Relaxed point defects in SrPo (Fm-3m)

Each is one defect in a periodic cell, named by the atoms that it adds and removes. Nearby atoms may have rearranged, and its site needn't be the most stable one. Unless it was free, the lattice is the bulk crystal's, which may come from another functional.

Na in place of one Sr atom (NaPo27Sr26, charge +1), relaxed in r2SCAN+rVV10:
54
Lattice="10.2172 0 -10.2172 0 10.2172 -10.2172 10.2172 10.2172 0" pbc="T T T"
Po 9.709 10.209 -17.761
Po 13.548 13.576 -17.027
Sr 16.989 13.627 -16.991
Po 16.959 17.013 -16.963
Po 10.203 6.864 -13.705
Po 10.205 13.57 -13.703
Sr 6.798 6.785 -13.57
Sr 13.614 6.808 -13.618
Po 13.626 10.217 -13.63
Sr 13.616 13.626 -13.617
Sr 6.8 13.651 -13.569
Po 13.623 17.025 -13.626
Po 6.811 10.218 -13.514
Sr 10.187 10.218 -13.518
Po 17.025 13.576 -13.549
Po 10.272 3.443 -10.273
Po 10.269 16.996 -10.275
Sr 3.411 6.816 -10.226
Po 6.83 6.823 -10.174
Sr 10.24 6.796 -10.245
Po 13.7 6.865 -10.208
Po 3.477 10.218 -10.212
Sr 6.805 10.22 -10.17
Po 10.196 10.219 -10.203
Sr 13.507 10.216 -10.192
Po 6.831 13.618 -10.174
Sr 10.241 13.642 -10.245
Po 13.702 13.569 -10.207
Sr 6.904 3.471 -10.143
Sr 6.904 16.974 -10.144
Po 17.754 10.225 -9.709
Sr 10.141 3.461 -6.907
Sr 3.473 10.219 -6.88
Sr 10.14 16.964 -6.908
Sr 6.771 6.807 -6.774
Po 10.171 6.816 -6.835
Sr 13.567 6.785 -6.802
Po 3.328 6.859 -6.81
Po 6.792 10.217 -6.794
Sr 10.168 10.214 -6.811
Po 13.513 10.217 -6.816
Po 10.172 13.612 -6.836
Sr 13.568 13.649 -6.801
Po 6.744 3.42 -6.744
Sr 16.746 10.217 -6.531
Sr 6.877 10.216 -3.473
Po 10.21 10.217 -3.48
Po 3.406 3.409 -3.409
Sr 10.223 6.814 -3.416
Sr 13.582 10.217 -3.369
Sr 10.224 13.62 -3.417
Po 6.806 6.859 -3.334
Na 0.413 0.015 -0.415
Sr 3.414 3.403 -0.009
